Relaxed surfaces of Pm4HgSe3 (I4/mmm)

Miller indices refer to the conventional cell with roughly a = 5.9 Å, c = 11.8 Å. A slab's termination, or an adsorbate's site, needn't be the most stable one. Unless it was free, the lattice is the bulk crystal's, which may come from another functional.

A (001) slab (3 Hg, 12 Pm and 9 Se atoms), relaxed in PBEsol with the first 8 atoms held:
24
Lattice="5.9362 0 0 0 5.9362 0 0 0 30.3208" pbc="T T F"
Se 0 0 13.645
Pm 2.968 0 13.645
Pm 0 2.968 13.645
Hg 2.968 2.968 13.645
Pm 0 0 16.519
Se 2.968 0 16.597
Se 0 2.968 16.597
Pm 2.968 2.968 16.676
Se 2.968 2.968 7.593
Hg 0 0 7.711
Pm 2.968 0 7.896
Pm 0 2.968 7.896
Pm 2.968 2.968 10.58
Se 2.968 0 10.725
Se 0 2.968 10.725
Pm 0 0 10.772
Hg 0 0 19.535
Se 2.968 2.968 19.513
Pm 2.968 0 19.569
Pm 0 2.968 19.569
Pm 2.968 2.968 22.291
Pm 0 0 22.44
Se 2.968 0 22.67
Se 0 2.968 22.67

A (301) slab (12 Hg, 48 Pm and 36 Se atoms), relaxed in PBEsol:
96
Lattice="5.9362 0 0 0 35.9229 0 0 0 27.1892" pbc="T T F"
Se 2.968 0.629 7.572
Pm 0 0.824 7.804
Se 0 3.587 8.141
Se 2.968 21.415 8.198
Pm 2.968 3.373 8.413
Pm 0 21.236 8.521
Hg 2.968 6.407 8.624
Hg 0 24.251 8.683
Pm 0 6.408 8.849
Pm 2.968 24.234 8.872
Se 0 9.297 9.115
Se 2.968 27.171 9.096
Pm 0 27.224 9.42
Pm 2.968 9.348 9.452
Se 2.968 12.198 9.544
Se 0 30.1 9.504
Pm 2.968 30.051 9.718
Pm 0 12.157 9.766
Se 2.968 32.967 10.047
Se 0 15.073 10.121
Pm 0 32.865 10.325
Pm 2.968 14.917 10.401
Hg 2.968 17.984 10.469
Pm 2.968 35.897 10.516
Hg 0 35.863 10.595
Pm 0 17.876 10.849
Pm 0 2.968 11.144
Se 2.968 2.896 11.186
Pm 2.968 20.949 11.155
Se 0 20.808 11.265
Pm 2.968 5.831 11.623
Se 0 5.831 11.661
Pm 0 23.759 11.673
Se 2.968 23.781 11.711
Pm 0 8.701 12.111
Pm 2.968 26.641 12.108
Se 2.968 8.733 12.198
Se 0 26.671 12.185
Hg 0 11.661 12.634
Pm 2.968 11.667 12.611
Pm 0 29.6 12.568
Hg 2.968 29.604 12.587
Pm 2.968 32.568 13.041
Pm 0 14.617 13.129
Se 0 32.505 13.132
Se 2.968 14.574 13.193
Se 2.968 35.435 13.482
Pm 2.968 17.495 13.601
Pm 0 35.408 13.588
Se 0 17.468 13.707
Se 0 2.407 13.996
Pm 2.968 2.363 14.06
Pm 0 20.336 14.148
Se 2.968 20.398 14.058
Pm 0 5.313 14.578
Hg 2.968 5.32 14.555
Hg 0 23.3 14.602
Pm 2.968 23.303 14.621
Se 0 8.248 14.992
Se 2.968 26.232 15.004
Pm 2.968 8.279 15.078
Pm 0 26.263 15.081
Se 2.968 11.149 15.528
Se 0 29.122 15.478
Pm 2.968 29.145 15.517
Pm 0 11.15 15.566
Se 2.968 32.096 15.924
Pm 2.968 14.013 16.045
Se 0 14.084 16.003
Pm 0 31.955 16.034
Pm 2.968 35.027 16.341
Hg 2.968 17.041 16.595
Pm 0 17.007 16.673
Hg 0 34.919 16.72
Pm 0 2.064 16.789
Pm 2.968 20.038 16.864
Se 2.968 1.907 17.068
Se 0 19.937 17.143
Pm 2.968 4.824 17.424
Pm 0 22.853 17.472
Se 0 4.782 17.646
Pm 0 7.633 17.737
Se 2.968 22.804 17.685
Pm 2.968 25.679 17.769
Se 2.968 7.683 18.074
Se 0 25.732 18.093
Pm 2.968 10.573 18.34
Pm 0 28.669 18.317
Hg 2.968 28.653 18.506
Hg 0 10.574 18.565
Pm 2.968 31.668 18.668
Pm 0 13.607 18.776
Se 2.968 13.394 19.048
Se 0 31.488 18.991
Pm 2.968 16.156 19.386
Se 0 16.351 19.617

A (301) slab (6 Hg, 24 Pm and 18 Se atoms), relaxed in PBEsol with the first 20 atoms held:
48
Lattice="5.9362 0 0 -2.9681 17.9615 0 0 0 26.7143" pbc="T T F"
Se 2.968 2.912 11.155
Pm 0 2.989 11.168
Se 0 5.824 11.643
Pm 2.968 5.824 11.643
Pm 0 8.658 12.118
Se 2.968 8.735 12.131
Hg 0 11.647 12.619
Pm 2.968 11.647 12.619
Pm 0 14.637 13.12
Se 2.968 14.559 13.107
Se 0 17.471 13.595
Pm 2.968 17.471 13.595
Pm 2.968 2.344 14.069
Se 0 2.421 14.082
Pm 0 5.333 14.57
Hg 2.968 5.333 14.57
Se 0 8.245 15.058
Pm 2.968 8.323 15.071
Pm 0 11.157 15.546
Se 2.968 11.157 15.546
Se 2.967 0.608 7.606
Pm 0 0.806 7.825
Se 0 3.569 8.15
Pm 2.968 3.367 8.394
Hg 2.968 6.389 8.624
Pm 0 6.389 8.834
Se 0 9.276 9.105
Pm 2.968 9.326 9.398
Se 2.968 12.176 9.543
Pm 0 12.13 9.757
Se -0.001 15.032 10.101
Pm 2.967 14.944 10.328
Hg 2.968 17.929 10.62
Pm 0 17.952 10.569
Pm 2.968 14.001 16.041
Se -0.001 14.124 15.982
Pm 0 17.063 16.432
Hg 2.969 16.98 16.713
Pm 0 2.083 16.859
Se 2.969 1.932 17.1
Pm 2.968 4.862 17.44
Se 0.001 4.818 17.653
Pm 0 7.68 17.802
Se 2.969 7.74 18.084
Pm 2.968 10.672 18.367
Hg 0 10.655 18.547
Pm -0.001 13.67 18.717
Se 2.967 13.503 19.003

A (105) slab (10 Hg, 40 Pm and 30 Se atoms), relaxed in PBEsol:
80
Lattice="5.9362 0 0 0 31.9441 0 0 0 26.453" pbc="T T F"
Se 2.968 2.671 7.658
Pm 0 2.816 7.933
Se 0 9.203 8.141
Se 2.968 25.08 8.199
Pm 2.968 9.138 8.381
Pm 0 25.002 8.43
Hg 2.968 16.302 8.736
Hg 0 0.009 8.817
Pm 2.968 0.061 8.992
Pm 0 15.931 9.117
Se 2.968 6.505 9.225
Se 0 22.366 9.296
Pm 0 6.635 9.52
Pm 2.968 22.536 9.638
Se 0 13.234 9.819
Se 2.968 29.186 9.824
Pm 2.968 13.447 10.116
Pm 0 29.24 10.101
Pm 2.968 3.813 10.378
Se 2.968 19.753 10.398
Se 0 3.855 10.513
Pm 0 19.75 10.534
Pm 0 10.476 10.899
Hg 2.968 10.602 10.923
Pm 2.968 26.407 10.936
Hg 0 26.423 10.996
Se 2.968 1.095 11.628
Pm 0 1.124 11.672
Se 0 17.048 11.701
Pm 2.968 17.135 11.716
Pm 2.968 7.743 12.031
Se 0 7.729 12.083
Pm 0 23.634 12.136
Se 2.968 23.659 12.162
Pm 2.968 30.224 12.621
Pm 0 14.253 12.653
Se 0 30.311 12.75
Se 2.968 14.367 12.789
Pm 0 4.985 13.212
Hg 2.968 4.992 13.173
Pm 2.968 20.869 13.241
Hg 0 20.861 13.28
Se 0 11.487 13.664
Se 2.968 27.486 13.703
Pm 2.968 11.601 13.8
Pm 0 27.574 13.832
Se 0 2.195 14.291
Pm 2.968 2.22 14.317
Pm 0 18.11 14.422
Se 2.968 18.125 14.37
Pm 0 8.719 14.737
Se 2.968 8.806 14.752
Pm 2.968 24.729 14.781
Se 0 24.759 14.825
Hg 0 15.252 15.53
Pm 0 31.39 15.517
Hg 2.968 31.375 15.457
Pm 2.968 15.378 15.554
Pm 2.968 6.103 15.919
Se 2.968 21.999 15.94
Se 0 6.101 16.055
Pm 0 22.041 16.075
Pm 0 12.407 16.337
Pm 2.968 28.558 16.352
Se 2.968 12.62 16.634
Se 0 28.611 16.629
Pm 0 3.318 16.815
Pm 2.968 19.219 16.933
Se 2.968 3.488 17.157
Se 0 19.348 17.228
Pm 2.968 9.923 17.336
Pm 0 25.793 17.461
Hg 2.968 25.845 17.636
Hg 0 9.552 17.717
Pm 2.968 0.851 18.023
Pm 0 16.716 18.072
Se 0 0.774 18.254
Se 2.968 16.65 18.312
Pm 2.968 23.038 18.52
Se 0 23.183 18.795

A (105) slab (5 Hg, 20 Pm and 15 Se atoms), relaxed in PBEsol with the first 16 atoms held:
40
Lattice="5.9362 0 0 -2.9681 15.9721 0 0 0 25.9774" pbc="T T F"
Pm 0 10.456 11.032
Hg 2.968 10.456 11.032
Se 2.968 1.092 11.581
Pm 0 1.121 11.654
Se 0 7.699 12.129
Pm 2.968 7.699 12.129
Pm 0 14.277 12.605
Se 2.968 14.306 12.678
Pm 0 4.941 13.226
Hg 2.968 4.941 13.226
Se 0 11.548 13.775
Pm 2.968 11.577 13.848
Se 0 2.183 14.324
Pm 2.968 2.183 14.324
Pm 0 8.761 14.799
Se 2.968 8.79 14.872
Se 2.968 2.687 7.661
Pm 0 2.821 7.929
Se 0 9.211 8.227
Pm 2.968 9.119 8.431
Hg 0 0.005 8.793
Pm 2.968 0.054 8.953
Se 2.968 6.504 9.29
Pm 0 6.631 9.561
Se 0 13.213 9.821
Pm 2.968 13.25 10.056
Pm 2.968 3.808 10.394
Se 0 3.845 10.515
Hg 0 15.322 15.461
Pm 2.968 15.404 15.474
Pm 2.968 6.066 15.958
Se 0 6.095 16.078
Pm 0 12.516 16.399
Se 2.968 12.676 16.656
Pm 0 3.301 16.842
Se 2.968 3.448 17.172
Pm 2.968 9.989 17.421
Hg 0 9.677 17.757
Pm 2.968 0.795 18.003
Se 0 0.731 18.235
